Relaxed point defects in K5Hf4Cu3O12 (P-62m)

Each is one defect in a periodic cell, named by the atoms that it adds and removes. Nearby atoms may have rearranged, and its site needn't be the most stable one. Unless it was free, the lattice is the bulk crystal's, which may come from another functional.

O in place of one Cu atom (Cu8Hf12K15O37, charge -1), loosely relaxed in r2SCAN:
72
Lattice="8.6871 5.0155 0 0 10.031 0 0 0 12.1499" pbc="T T T"
K 4.953 8.525 0.003
K 1.755 10.032 0.001
K 4.954 11.537 0.003
O 1.142 2 1.864
O 4.044 3.063 1.888
O 0.611 5.018 1.895
O 6.421 5.017 1.92
O 4.042 6.969 1.889
O 1.143 8.034 1.869
O 6.926 8.05 1.897
O 3.514 10.032 1.946
O 6.926 12.013 1.895
Hf 2.892 1.722 2.978
Hf 5.79 3.348 3.013
Hf 5.789 6.685 3.014
Hf 2.893 8.313 2.98
Hf 8.68 8.363 2.993
Hf 8.679 11.701 2.994
O 1.578 2.74 4.224
O 1.579 7.293 4.228
O 7.365 7.299 4.247
K 0.007 10.029 4.17
O 2.569 10.034 4.157
O 8.389 10.032 4.236
O 7.361 12.76 4.247
K 2.878 5.016 4.272
O 5.514 5.016 4.264
O 4.453 7.738 4.264
K 5.731 10.032 4.253
O 4.453 12.326 4.261
O 2.239 10.036 5.61
Cu 1.61 2.608 6.07
Cu 5.561 5.017 6.102
Cu 1.61 7.416 6.074
Cu 7.32 7.372 6.077
Cu 4.441 7.671 6.11
Cu 8.456 10.036 6.073
Cu 4.44 12.395 6.109
Cu 7.317 12.68 6.078
K 0.103 10.026 7.592
O 1.599 2.733 7.909
O 5.512 5.014 7.928
O 1.601 7.292 7.912
O 7.389 7.277 7.902
O 4.482 7.762 7.938
O 8.411 10.03 7.903
O 4.483 12.297 7.938
O 7.385 12.774 7.904
K 5.779 10.031 8.034
K 2.893 5.012 8.055
O 2.546 10.03 8.118
Hf 0.026 3.329 9.133
Hf 0.025 6.699 9.136
Hf 5.806 6.681 9.171
Hf 2.897 8.403 9.172
Hf 2.894 11.658 9.171
Hf 5.806 13.377 9.172
O 0.653 5.015 10.229
O 1.152 1.99 10.284
O 4.085 3.058 10.29
O 6.434 5.015 10.267
O 4.084 6.969 10.291
O 1.154 8.038 10.282
O 6.957 8.061 10.252
O 6.958 12 10.257
O 3.614 10.029 10.37
K 2.055 3.53 12.127
K 4.665 5.016 12.145
K 2.055 6.503 12.129
K 7.834 6.521 12.137
K 7.555 10.031 12.115
K 7.834 13.543 12.137

O in place of one Cu atom (Cu8Hf12K15O37, charge -3), loosely relaxed in r2SCAN:
72
Lattice="8.6871 5.0155 0 0 10.031 0 0 0 12.1499" pbc="T T T"
K 2.077 3.485 0.028
K 4.65 4.997 0.016
K 4.952 8.515 0.024
K 1.78 10.001 0.023
K 7.571 10.022 0.002
K 7.844 13.503 0.021
O 1.176 1.889 1.849
O 1.147 8.044 1.843
O 3.612 9.988 1.811
O 4.088 3.004 1.892
O 0.678 4.945 1.883
O 6.455 4.947 1.869
O 4.099 6.915 1.866
O 6.969 8.005 1.855
O 6.956 11.943 1.866
Hf 0.051 3.252 3.01
Hf 0.1 6.623 3.025
Hf 5.838 6.63 2.988
Hf 2.914 8.284 3.039
Hf 2.925 11.577 3.022
Hf 5.837 13.298 2.981
K 0.035 9.964 3.787
O 1.702 7.085 4.12
O 2.643 9.934 4.123
K 5.825 9.966 4.103
O 1.627 2.67 4.206
K 2.946 4.885 4.208
O 5.559 4.946 4.227
O 7.414 7.212 4.192
O 4.558 7.698 4.227
O 8.424 9.938 4.212
O 4.532 12.224 4.231
O 7.437 12.703 4.21
Cu 8.444 9.904 6.037
Cu 1.446 2.277 6.088
Cu 5.659 5.001 6.081
Cu 7.522 6.99 6.086
Cu 4.645 7.631 6.058
Cu 4.528 12.377 6.06
Cu 7.475 12.87 6.056
O 0.335 0.477 6.163
Cu 1.186 8.861 6.522
K 2.82 5.104 7.607
O 1.572 7.391 7.847
O 1.618 2.814 7.949
O 5.461 5.044 7.932
O 4.492 7.788 7.892
K 5.799 10.052 7.921
O 8.427 10.058 7.868
O 4.491 12.32 7.902
O 7.358 12.821 7.912
O 7.359 7.336 7.954
O 2.608 10.071 8.023
K 8.618 5.107 8.609
Hf 2.894 1.675 9.13
Hf 0.023 3.377 9.125
Hf 0.033 6.739 9.077
Hf 2.899 8.417 9.118
Hf 5.775 3.362 9.153
Hf 5.776 6.73 9.156
O 0.638 5.063 10.222
O 6.955 12.026 10.241
O 1.134 1.992 10.292
O 4.071 3.05 10.287
O 6.402 5.04 10.274
O 4.049 7.015 10.268
O 1.143 8.085 10.267
O 6.943 8.082 10.293
O 3.567 10.045 10.326
K 2.062 6.512 12.115
K 7.847 6.495 12.131
K 4.957 11.511 12.137

O in place of one Cu atom (Cu8Hf12K15O37, charge -2, atomic moments summing to 1 μB), loosely relaxed in r2SCAN:
72
Lattice="8.6871 5.0155 0 0 10.031 0 0 0 12.1499" pbc="T T T"
K 2.067 3.467 0.018
K 4.646 4.983 0.025
K 4.951 8.501 0.034
K 1.795 9.994 0.025
K 7.578 10.016 0.008
K 7.841 13.492 0.019
O 3.614 9.981 1.835
O 1.177 1.882 1.864
O 4.089 2.994 1.89
O 0.69 4.943 1.897
O 6.457 4.949 1.876
O 4.099 6.908 1.892
O 1.156 8.043 1.856
O 6.973 8.004 1.886
O 6.966 11.942 1.879
Hf 0.063 3.255 3.018
Hf 0.105 6.625 3.03
Hf 5.841 6.625 2.997
Hf 2.93 11.576 3.025
Hf 5.836 13.295 2.978
Hf 2.912 8.285 3.056
K 0.038 9.958 3.788
K 2.955 4.905 4.131
K 5.825 9.965 4.06
O 1.645 2.69 4.212
O 5.569 4.942 4.235
O 1.688 7.112 4.157
O 7.438 7.186 4.218
O 4.566 7.698 4.247
O 2.626 9.934 4.158
O 8.416 9.941 4.217
O 4.539 12.218 4.224
O 7.446 12.715 4.22
Cu 8.421 9.969 6.031
Cu 4.513 12.356 6.045
Cu 1.511 2.363 6.079
Cu 5.631 4.979 6.078
Cu 7.554 6.952 6.09
Cu 4.615 7.64 6.068
Cu 7.434 12.842 6.052
O 0.389 0.597 6.195
Cu 1.378 9.098 6.581
K 2.798 5.129 7.551
O 1.554 7.428 7.838
O 1.625 2.828 7.936
O 5.446 5.03 7.92
O 7.364 7.301 7.941
O 4.477 7.77 7.895
O 8.415 10.059 7.857
O 4.488 12.279 7.882
O 7.373 12.843 7.891
O 2.535 10.025 7.971
K 5.796 10.028 7.963
K 8.592 5.085 8.676
Hf 2.884 1.675 9.108
Hf 5.757 3.345 9.133
Hf 0.022 3.377 9.117
Hf 0.023 6.731 9.071
Hf 2.89 8.38 9.142
Hf 5.765 6.71 9.156
O 0.629 5.055 10.21
O 6.945 12.023 10.215
O 1.131 1.981 10.267
O 4.048 3.022 10.26
O 6.379 5.021 10.265
O 4.04 7.001 10.271
O 1.143 8.061 10.276
O 6.938 8.069 10.27
O 3.557 10.039 10.257
K 2.057 6.496 12.133
K 7.842 6.495 12.138
K 4.954 11.503 12.129

O in place of one Hf atom (Cu9Hf11K15O37, charge -2), loosely relaxed in r2SCAN:
72
Lattice="8.6871 5.0155 0 0 10.031 0 0 0 12.1499" pbc="T T T"
K 7.813 13.589 0
K 4.924 11.525 0.067
K 7.935 6.568 0.215
K 7.524 9.9 0.236
K 1.906 3.539 0.304
O 6.468 7.948 1.688
O 1.419 1.605 1.801
O 0.758 5.401 1.794
O 6.384 5.003 1.869
O 3.857 6.828 1.899
O 1.092 8.238 1.921
O 6.913 12.038 1.899
O 4.057 3.065 1.972
O 3.684 9.894 1.953
Hf 5.634 6.698 2.843
Hf 0.051 6.792 2.9
Hf 2.867 8.344 3.013
Hf 2.91 11.626 3.027
Hf 5.818 13.385 3.061
O 8.231 8.686 3.628
K 5.856 9.938 3.626
K 2.697 4.841 3.774
K 8.653 5.434 3.807
O 1.611 7.149 4.216
O 4.47 7.762 4.206
O 7.494 12.943 4.238
O 5.527 5.063 4.25
O 7.265 7.772 4.312
O 2.562 9.908 4.258
O 8.318 10.027 4.337
O 4.7 12.156 4.258
O 1.871 2.498 4.435
Cu 1.542 7.253 6.029
Cu 4.489 7.719 6.023
Cu 7.4 12.783 6.041
Cu 5.575 5.041 6.054
Cu 7.425 7.56 6.131
Cu 2.649 10.006 6.067
Cu 8.53 9.997 6.143
Cu 4.527 12.273 6.06
Cu 1.638 2.607 6.175
K 2.925 4.993 7.895
O 5.558 5.012 7.89
O 1.586 7.249 7.871
O 7.415 7.29 7.947
O 4.521 7.766 7.864
O 2.603 10.044 7.902
K 5.81 10.044 7.92
O 4.47 12.307 7.907
O 7.378 12.737 7.89
K 8.675 15.037 7.888
O 1.578 2.75 8.002
O 8.443 10.008 7.969
Hf 2.905 8.346 9.075
Hf 5.802 13.361 9.146
Hf 5.811 6.674 9.16
Hf 2.906 11.706 9.199
Hf 8.685 11.693 9.178
Hf 0.018 3.339 9.268
O 6.411 5.001 10.246
O 4.011 6.938 10.174
O 1.144 8.085 10.192
O 3.557 10 10.201
O 1.18 1.989 10.344
O 4.068 3.023 10.27
O 0.581 5.033 10.33
O 6.933 8.01 10.301
O 6.936 12.009 10.262
K 4.593 4.964 12.134
K 2.03 6.6 12.108
K 4.788 8.478 12.079
K 1.845 9.953 12.144

O in place of one Hf atom (Cu9Hf11K15O37, charge -4), loosely relaxed in r2SCAN:
72
Lattice="8.6871 5.0155 0 0 10.031 0 0 0 12.1499" pbc="T T T"
K 4.662 5.006 0.094
K 7.394 10.014 0.148
K 4.869 11.543 0.108
K 7.8 13.607 0.106
K 1.957 3.565 0.332
K 8.036 6.741 0.439
O 0.786 5.555 1.688
O 6.323 7.844 1.741
O 1.562 1.545 1.766
O 3.769 6.764 1.944
O 1.098 8.222 1.915
O 3.751 9.876 1.93
O 4.057 3.054 1.988
O 0.112 4.238 1.975
O 6.419 4.949 1.99
O 6.891 12.018 1.978
Hf 5.63 6.606 3.037
Hf 2.89 8.321 2.98
Hf 5.758 3.327 3.128
Hf 3.001 11.568 3.05
Hf 8.654 11.879 3.105
K 6.196 9.673 3.617
K 0.091 0.433 3.714
K 2.404 4.834 3.687
O 7.507 13.227 4.249
O 5.021 4.861 4.26
O 1.627 7.337 4.278
O 4.391 7.776 4.26
O 2.614 9.91 4.261
O 4.831 11.911 4.251
O 1.938 2.477 4.439
O 6.992 7.073 4.412
O 8.443 10.482 4.462
Cu 5.416 4.987 6.04
Cu 4.547 12.209 6.035
Cu 7.401 12.849 6.042
Cu 1.597 7.337 6.09
Cu 4.435 7.707 6.068
Cu 2.669 9.99 6.07
Cu 1.699 2.569 6.181
Cu 7.199 7.243 6.157
Cu 8.507 10.193 6.2
K 2.902 4.986 7.826
K 5.813 10.024 7.776
K 8.686 15.043 7.821
O 5.536 5.013 7.906
O 1.599 7.235 7.933
O 4.523 7.768 7.916
O 2.605 10.042 7.92
O 4.479 12.298 7.906
O 7.382 12.749 7.907
O 1.574 2.746 8.011
O 7.411 7.279 7.996
O 8.408 10 8.024
Hf 2.913 8.355 9.103
Hf 5.8 13.368 9.147
Hf 2.913 1.682 9.201
Hf 5.818 6.666 9.196
Hf 8.675 11.699 9.202
Hf 0.009 3.329 9.285
O 4.008 6.935 10.203
O 1.134 8.108 10.205
O 3.568 10.014 10.217
O 4.068 3.036 10.272
O 0.582 5.04 10.349
O 6.406 4.992 10.266
O 6.937 8.007 10.343
O 6.934 12.03 10.29
O 1.2 1.992 10.356
K 2.075 6.643 12.073
K 4.771 8.442 12.132
K 1.838 9.925 12.134

O in place of one Hf atom (Cu9Hf11K15O37, charge -6), loosely relaxed in r2SCAN:
72
Lattice="8.6871 5.0155 0 0 10.031 0 0 0 12.1499" pbc="T T T"
K 4.7 5.036 0.165
K 4.887 11.582 0.163
K 7.807 13.481 0.165
K 1.859 3.698 0.52
K 8.064 6.57 0.521
K 7.454 9.795 0.515
O 1.977 1.491 1.605
O 0.615 5.993 1.594
O 6.077 7.559 1.595
O 3.613 6.673 2.031
O 8.681 8.358 2
O 1.086 8.57 2.026
O 3.978 9.817 2.013
O 4.141 3.094 2.065
O 6.408 4.894 2.07
O 6.834 12.064 2.068
Hf 2.898 8.353 2.974
Hf 5.49 6.512 3.063
Hf 0.004 7.027 3.06
Hf 3.193 11.527 3.057
Hf 5.791 13.37 3.249
K 0.147 0.855 3.43
K 2.072 4.706 3.421
K 6.477 9.466 3.417
O 4.821 4.828 4.314
O 1.716 7.273 4.255
O 4.43 7.88 4.254
O 2.554 9.919 4.253
O 4.985 11.784 4.312
O 7.567 13.466 4.313
O 2.133 2.467 4.475
O 6.868 6.944 4.472
O 8.379 10.635 4.469
Cu 5.397 4.991 6.044
Cu 1.602 7.33 6.05
Cu 4.435 7.754 6.049
Cu 2.653 9.999 6.048
Cu 4.567 12.208 6.043
Cu 7.414 12.894 6.045
Cu 1.793 2.57 6.195
Cu 7.123 7.195 6.192
Cu 8.461 10.307 6.193
K 2.896 5.008 7.715
K 8.677 5.025 7.716
K 5.803 10.038 7.723
O 5.53 5.026 7.919
O 1.583 7.242 7.905
O 4.523 7.785 7.904
O 2.58 10.062 7.904
O 4.471 12.311 7.919
O 7.376 12.766 7.92
O 1.577 2.786 8.017
O 7.414 7.279 8.014
O 8.387 10.012 8.016
Hf 2.896 8.364 9.057
Hf 2.901 1.704 9.211
Hf 5.793 3.348 9.161
Hf 5.814 6.674 9.21
Hf 8.661 11.698 9.212
Hf 0.002 3.349 9.313
O 3.999 6.96 10.18
O 1.132 8.111 10.18
O 3.561 10.02 10.177
O 1.188 1.996 10.342
O 4.065 3.04 10.274
O 6.396 4.999 10.272
O 0.576 5.053 10.341
O 6.923 8.016 10.335
O 6.921 12.034 10.276
K 4.777 8.541 12.043
K 2.115 6.659 12.055
K 1.826 9.893 12.063

O in place of one Hf atom (Cu9Hf11K15O37, charge -3, atomic moments summing to 0.9 μB), loosely relaxed in r2SCAN:
72
Lattice="8.6871 5.0155 0 0 10.031 0 0 0 12.1499" pbc="T T T"
K 4.671 5.015 0.076
K 4.904 11.523 0.089
K 7.795 13.598 0.083
K 2.043 3.502 0.188
K 7.432 9.958 0.193
K 8.002 6.711 0.394
O 1.535 1.578 1.744
O 0.747 5.473 1.752
O 6.374 7.921 1.776
O 3.797 6.792 1.937
O 1.103 8.171 1.91
O 3.726 9.891 1.924
O 4.065 3.068 1.961
O 0.305 4.109 1.986
O 6.422 4.98 1.98
O 6.909 12.024 1.991
Hf 5.644 6.638 3.03
Hf 2.895 8.337 2.983
Hf 2.988 11.599 3.027
Hf 5.75 3.35 3.104
Hf 8.639 11.935 3.154
K 0.083 0.475 3.73
K 2.453 4.87 3.745
K 6.115 9.72 3.705
O 2.621 9.933 4.246
O 4.804 11.966 4.246
O 5.064 4.89 4.259
O 1.615 7.375 4.302
O 4.372 7.759 4.27
O 7.497 13.241 4.267
O 1.929 2.499 4.417
O 6.983 7.114 4.424
O 8.448 10.445 4.408
Cu 5.439 4.978 6.042
Cu 4.533 12.233 6.032
Cu 1.602 7.34 6.109
Cu 4.422 7.7 6.079
Cu 2.663 9.999 6.055
Cu 7.374 12.884 6.062
Cu 1.703 2.575 6.16
Cu 7.16 7.239 6.167
Cu 8.522 10.199 6.157
K 5.808 10.02 7.812
K 2.902 4.979 7.874
O 5.539 5.008 7.903
O 1.592 7.232 7.94
O 4.511 7.756 7.923
K -0.001 10.028 7.888
O 2.61 10.026 7.903
O 4.473 12.297 7.899
O 7.376 12.745 7.914
O 1.568 2.737 7.985
O 7.392 7.279 7.991
O 8.422 10.002 7.986
Hf 2.906 8.347 9.117
Hf 5.808 6.659 9.204
Hf 2.901 11.698 9.18
Hf 8.668 11.686 9.206
Hf 5.793 13.361 9.154
Hf 0.003 3.322 9.262
O 4.002 6.931 10.215
O 1.131 8.082 10.219
O 3.558 10.007 10.214
O 1.179 1.967 10.324
O 4.055 3.019 10.268
O 0.571 5.021 10.343
O 6.404 4.985 10.264
O 6.93 8.007 10.334
O 6.922 12.009 10.286
K 2.051 6.601 12.092
K 4.781 8.443 12.139
K 1.827 9.917 12.129

O in place of one Hf atom (Cu9Hf11K15O37, charge -5, atomic moments summing to 0.8 μB), loosely relaxed in r2SCAN:
72
Lattice="8.6871 5.0155 0 0 10.031 0 0 0 12.1499" pbc="T T T"
K 4.681 5.03 0.123
K 4.926 11.55 0.127
K 7.808 13.574 0.137
K 1.992 3.612 0.352
K 7.449 9.902 0.352
K 8.064 6.689 0.506
O 0.671 5.805 1.645
O 1.685 1.5 1.733
O 6.226 7.74 1.697
O 4.082 3.057 2.007
O 0.146 3.651 1.984
O 6.404 4.933 2.028
O 3.713 6.744 1.971
O 1.09 8.449 1.986
O 3.844 9.873 1.955
O 6.851 12.052 2.007
Hf 0.003 6.93 3.04
Hf 2.895 8.345 2.98
Hf 5.566 6.573 3.054
Hf 3.069 11.557 3.05
Hf 5.764 3.328 3.18
K 2.241 4.772 3.512
K 6.285 9.617 3.524
K 0.113 0.523 3.64
O 4.91 4.855 4.277
O 1.679 7.3 4.258
O 4.416 7.837 4.263
O 2.604 9.915 4.27
O 4.889 11.854 4.279
O 7.513 13.337 4.277
O 6.951 7.021 4.426
O 2.014 2.466 4.464
O 8.397 10.561 4.452
Cu 5.401 4.988 6.036
Cu 4.553 12.206 6.042
Cu 7.407 12.875 6.042
Cu 1.594 7.329 6.061
Cu 4.439 7.74 6.063
Cu 2.665 9.997 6.073
Cu 1.739 2.573 6.195
Cu 7.166 7.216 6.165
Cu 8.465 10.259 6.184
K 2.897 4.998 7.747
K 8.679 5.017 7.785
K 5.808 10.031 7.752
O 5.534 5.016 7.908
O 1.589 7.239 7.913
O 4.523 7.778 7.913
O 2.588 10.052 7.923
O 4.473 12.304 7.916
O 7.376 12.753 7.913
O 1.577 2.769 8.02
O 7.409 7.281 7.999
O 8.396 10.006 8.011
Hf 2.901 8.354 9.085
Hf 2.906 1.69 9.21
Hf 5.815 6.665 9.198
Hf 8.671 11.696 9.206
Hf 5.797 13.373 9.155
Hf 0.005 3.339 9.295
O 4.002 6.939 10.189
O 1.126 8.12 10.189
O 3.58 10.013 10.196
O 4.073 3.028 10.283
O 0.573 5.043 10.343
O 6.405 4.993 10.268
O 6.933 7.999 10.343
O 6.931 12.033 10.286
O 1.195 1.996 10.358
K 2.069 6.683 12.089
K 4.76 8.458 12.108
K 1.869 9.918 12.114

K in place of one O atom (Cu9Hf12K16O35, charge +1), loosely relaxed in r2SCAN:
72
Lattice="8.6871 5.0155 0 0 10.031 0 0 0 12.1499" pbc="T T T"
K 1.855 10.032 0.023
O 1.168 2.084 1.793
O 4.084 3.071 1.782
O 0.601 5.017 1.842
O 4.082 6.955 1.78
O 1.169 7.948 1.79
O 6.47 5.016 1.865
O 6.91 8.097 1.863
O 6.91 11.963 1.861
O 3.12 10.031 2.763
Hf 2.884 1.999 2.923
Hf 2.885 8.033 2.92
Hf 8.665 8.401 2.949
Hf 8.664 11.663 2.947
Hf 5.842 6.659 2.983
Hf 5.844 13.402 2.985
K 0.136 10.029 3.269
K 5.792 10.028 3.894
O 7.426 12.848 4.15
O 1.606 2.823 4.212
O 5.463 5.014 4.193
O 1.603 7.219 4.212
O 7.426 7.216 4.15
O 4.476 7.735 4.219
O 8.353 10.033 4.198
O 4.479 12.321 4.219
K 2.887 5.022 4.877
K 3.244 10.025 5.741
Cu 5.798 5.011 6.031
Cu 7.491 7.082 6.022
Cu 4.763 7.525 6.049
Cu 0.197 10.033 5.991
Cu 8.388 10.034 6.031
Cu 4.759 12.528 6.049
Cu 7.494 12.983 6.023
Cu 1.33 2.47 6.066
Cu 1.335 7.567 6.065
O 8.435 10.032 7.849
O 1.663 2.768 7.887
O 5.554 5.015 7.863
O 1.662 7.266 7.883
O 7.441 7.257 7.874
O 4.547 7.793 7.854
O 4.55 12.263 7.856
O 7.44 12.805 7.874
O 2.563 10.032 8.079
K 2.951 5.017 8.179
K 5.865 10.029 8.186
K 0.031 10.031 8.701
Hf 0.062 3.339 9.071
Hf 0.06 6.693 9.071
Hf 5.84 6.685 9.094
Hf 2.941 8.371 9.13
Hf 2.94 11.691 9.131
Hf 5.841 13.376 9.094
O 1.186 1.965 10.248
O 4.103 3.072 10.211
O 0.697 5.017 10.165
O 6.464 5.015 10.223
O 4.104 6.962 10.213
O 1.187 8.066 10.244
O 6.983 8.065 10.201
O 6.984 11.997 10.202
O 3.63 10.031 10.33
K 2.072 3.56 12.026
K 2.072 6.472 12.024
K 5.039 8.487 12.027
K 7.608 10.03 12.037
K 5.039 11.575 12.027
K 4.7 5.015 12.081
K 7.855 6.55 12.092
K 7.855 13.513 12.093

K in place of one O atom (Cu9Hf12K16O35, charge +3), loosely relaxed in r2SCAN:
72
Lattice="8.6871 5.0155 0 0 10.031 0 0 0 12.1499" pbc="T T T"
O 6.265 5.017 1.811
O 6.857 8.058 1.824
O 6.86 12.007 1.82
O 3.991 2.802 1.86
O 0.502 5.015 1.856
O 3.988 7.221 1.86
O 1.091 1.964 1.979
O 1.092 8.068 1.979
K 5.431 10.036 2.741
Hf 8.549 11.656 2.949
Hf 5.762 3.367 2.963
Hf 5.761 6.666 2.964
Hf 8.549 8.405 2.95
Hf 2.735 1.966 3.193
Hf 2.736 8.065 3.193
O 2.79 10.031 3.813
K 0.002 10.029 3.971
O 5.538 5.016 4.197
O 7.343 7.228 4.186
O 8.018 10.031 4.166
O 7.34 12.831 4.187
O 1.5 3.057 4.261
O 1.499 6.977 4.261
O 4.457 7.674 4.288
O 4.456 12.391 4.287
K 3.036 5.018 4.803
K 5.763 10.032 5.635
Cu 2.711 10.027 5.856
Cu 5.694 5.016 6.032
Cu 7.374 7.238 6.029
Cu 8.508 10.036 6.001
Cu 7.373 12.821 6.029
Cu 1.451 2.76 6.062
Cu 1.451 7.275 6.063
Cu 4.417 7.579 6.106
Cu 4.419 12.488 6.106
O 2.666 10.03 7.726
O 5.529 5.015 7.843
O 8.426 10.031 7.833
O 1.605 2.742 7.855
O 1.607 7.285 7.858
O 7.41 7.264 7.851
O 4.539 7.82 7.882
O 4.541 12.238 7.883
O 7.409 12.793 7.85
K 0.048 10.028 8.017
K 2.905 5.014 8.261
K 5.834 10.03 8.583
Hf 0.027 3.333 9.092
Hf 5.819 3.36 9.08
Hf 0.026 6.696 9.092
Hf 5.819 6.67 9.08
Hf 2.9 8.365 9.063
Hf 2.898 11.697 9.062
O 1.151 1.95 10.195
O 4.018 3.063 10.155
O 0.645 5.015 10.175
O 6.407 5.016 10.206
O 4.019 6.969 10.158
O 1.153 8.081 10.193
O 6.946 8.057 10.189
O 3.516 10.032 10.18
O 6.946 12.005 10.192
K 4.975 8.448 11.942
K 4.976 11.614 11.94
K 4.56 5.016 12.011
K 7.568 10.031 12.009
K 1.978 3.478 12.123
K 7.81 6.507 12.084
K 1.977 6.553 12.123
K 1.766 10.032 12.096
K 7.812 13.557 12.083

K in place of one O atom (Cu9Hf12K16O35, charge +2, atomic moments summing to 0.5 μB), loosely relaxed in r2SCAN:
72
Lattice="8.6871 5.0155 0 0 10.031 0 0 0 12.1499" pbc="T T T"
O 6.356 5.018 1.844
O 6.88 8.049 1.836
O 6.883 12.017 1.832
O 1.088 1.982 1.915
O 3.995 2.985 1.876
O 0.536 5.018 1.874
O 3.987 7.036 1.878
O 1.087 8.053 1.913
K 5.562 10.036 2.915
Hf 5.767 3.374 2.964
Hf 5.765 6.661 2.964
Hf 8.596 8.382 2.955
Hf 8.595 11.682 2.956
Hf 2.79 1.837 3.066
Hf 2.79 8.197 3.062
K 0.005 10.029 4.023
O 2.704 10.032 4.024
O 1.532 2.871 4.228
O 5.494 5.017 4.201
O 1.533 7.162 4.225
O 7.351 7.241 4.193
O 4.478 7.769 4.228
O 8.156 10.031 4.197
O 4.479 12.299 4.23
O 7.348 12.818 4.194
K 2.925 5.017 4.356
K 5.811 10.029 5.773
Cu 2.664 10.03 5.942
Cu 1.519 2.74 6.047
Cu 5.577 5.019 6.03
Cu 7.373 7.24 6.028
Cu 1.518 7.293 6.046
Cu 4.392 7.585 6.049
Cu 8.577 10.035 6.024
Cu 7.371 12.816 6.029
Cu 4.4 12.479 6.053
O 5.506 5.015 7.847
O 2.629 10.03 7.791
O 1.593 2.754 7.854
O 1.594 7.273 7.854
O 7.393 7.263 7.852
O 4.517 7.809 7.852
O 8.386 10.03 7.851
O 4.519 12.248 7.855
O 7.391 12.792 7.852
K 0.018 10.028 8.026
K 2.895 5.014 8.137
K 5.801 10.03 8.672
Hf 2.888 1.671 9.071
Hf 0.009 3.331 9.094
Hf 5.797 3.357 9.083
Hf 0.009 6.697 9.094
Hf 5.796 6.673 9.082
Hf 2.889 8.358 9.071
O 1.14 1.96 10.192
O 4.016 3.059 10.161
O 0.617 5.014 10.187
O 6.395 5.016 10.2
O 4.015 6.97 10.163
O 1.141 8.07 10.189
O 6.926 8.057 10.197
O 3.51 10.03 10.185
O 6.927 12.005 10.201
K 4.919 8.445 12.022
K 4.922 11.616 12.021
K 1.99 3.494 12.111
K 4.593 5.015 12.073
K 1.988 6.537 12.11
K 7.813 6.51 12.089
K 1.751 10.032 12.105
K 7.545 10.031 12.051
K 7.815 13.557 12.087

K in place of one Hf atom (Cu9Hf11K16O36, charge -3), loosely relaxed in r2SCAN:
72
Lattice="8.6871 5.0155 0 0 10.031 0 0 0 12.1499" pbc="T T T"
K 4.633 5.013 0.056
K 4.928 11.536 0.056
K 7.819 13.547 0.058
K 1.986 3.573 0.186
K 7.893 6.526 0.187
K 7.497 9.966 0.191
O 1.469 1.671 1.762
O 0.719 5.455 1.765
O 6.503 7.929 1.762
O 4.058 3.074 1.931
O 6.426 4.983 1.93
O 3.847 6.852 1.904
O 1.117 8.288 1.906
O 3.73 9.936 1.904
O 6.895 12.007 1.928
Hf 5.675 6.637 2.993
Hf 0.013 6.82 2.995
Hf 2.898 8.361 2.968
Hf 3.002 11.626 2.992
K 0.002 3.345 3.054
Hf 5.795 13.375 3.075
K 0.109 0.239 3.803
K 2.635 4.989 3.808
K 5.95 9.82 3.805
O 5.16 4.913 4.23
O 1.617 7.367 4.241
O 4.398 7.746 4.242
O 2.681 9.966 4.241
O 4.751 12.043 4.23
O 7.467 13.137 4.235
O 1.968 2.566 4.396
O 7.035 7.045 4.395
O 8.379 10.452 4.397
Cu 5.457 4.993 6.035
Cu 4.541 12.263 6.035
Cu 7.383 12.842 6.038
Cu 1.715 2.615 6.147
Cu 7.203 7.24 6.146
Cu 1.566 7.364 6.057
Cu 4.426 7.703 6.057
Cu 2.703 10.015 6.056
Cu 8.462 10.214 6.149
K 0 0.007 7.857
K 2.89 5.01 7.86
O 5.525 5.018 7.9
O 1.58 7.269 7.904
O 4.497 7.762 7.904
O 2.611 10.044 7.903
K 5.799 10.028 7.86
O 4.476 12.306 7.9
O 7.374 12.767 7.903
O 1.572 2.751 7.975
O 7.389 7.292 7.975
O 8.413 10.019 7.977
Hf 5.792 3.344 9.142
Hf 2.896 8.358 9.114
Hf 2.903 1.683 9.179
Hf 0 3.344 9.236
Hf 5.797 6.674 9.178
Hf 8.674 11.704 9.181
O 4.006 6.957 10.215
O 1.126 8.101 10.214
O 3.554 10.021 10.214
O 1.172 1.993 10.322
O 4.049 3.041 10.265
O 0.579 5.035 10.323
O 6.405 5.005 10.265
O 6.931 8.019 10.32
O 6.924 12.016 10.269
K 2.024 6.637 12.141
K 4.826 8.466 12.141
K 1.84 9.979 12.145
